Relaxed crystal structures

Tl2ZnNiF6 (P4/mmm), relaxed in r2SCAN+U:
{"group": "P4/mmm", "cell": {"a": 5.807, "c": 4.102}, "sites": [["Tl", "2e", 0, 0.5, 0.5], ["Zn", "1a", 0, 0, 0], ["Ni", "1c", 0.5, 0.5, 0], ["F", "1b", 0, 0, 0.5], ["F", "1d", 0.5, 0.5, 0.5], ["F", "4j", 0.2514, 0.2514, 0]]}

Rb2AgNiF5 (P4/mmm), relaxed in r2SCAN+U:
{"group": "P4/mmm", "cell": {"a": 6.098, "c": 3.972}, "sites": [["Rb", "2e", 0, 0.5, 0.5], ["Ag", "1a", 0, 0, 0], ["Ni", "1c", 0.5, 0.5, 0], ["F", "1d", 0.5, 0.5, 0.5], ["F", "4j", 0.2644, 0.2644, 0]]}

Cs2NiF5 (P4/mmm), relaxed in r2SCAN+U:
{"group": "P4/mmm", "cell": {"a": 6.376, "c": 4.108}, "sites": [["Cs", "2e", 0, 0.5, 0.5], ["Ni", "1a", 0, 0, 0], ["F", "1b", 0, 0, 0.5], ["F", "4j", 0.2014, 0.2014, 0]]}

RbNiPdF5 (Pmmm), relaxed in r2SCAN+U:
{"group": "Pmmm", "cell": {"a": 5.673, "b": 5.669, "c": 4.028}, "sites": [["Rb", "1g", 0, 0.5, 0.5], ["Pd", "1a", 0, 0, 0], ["Ni", "1f", 0.5, 0.5, 0], ["F", "1h", 0.5, 0.5, 0.5], ["F", "4y", 0.2421, 0.2512, 0]]}

Tl2AgNiF5 (P4/mmm), relaxed in r2SCAN+U:
{"group": "P4/mmm", "cell": {"a": 6.088, "c": 3.957}, "sites": [["Tl", "2e", 0, 0.5, 0.5], ["Ag", "1a", 0, 0, 0], ["Ni", "1c", 0.5, 0.5, 0], ["F", "1d", 0.5, 0.5, 0.5], ["F", "4j", 0.2658, 0.2658, 0]]}

TlNiF3 (Pm-3m), relaxed in r2SCAN:
{"group": "Pm-3m", "cell": {"a": 4.078}, "sites": [["Tl", "1b", 0.5, 0.5, 0.5], ["Ni", "1a", 0, 0, 0], ["F", "3d", 0.5, 0, 0]]}
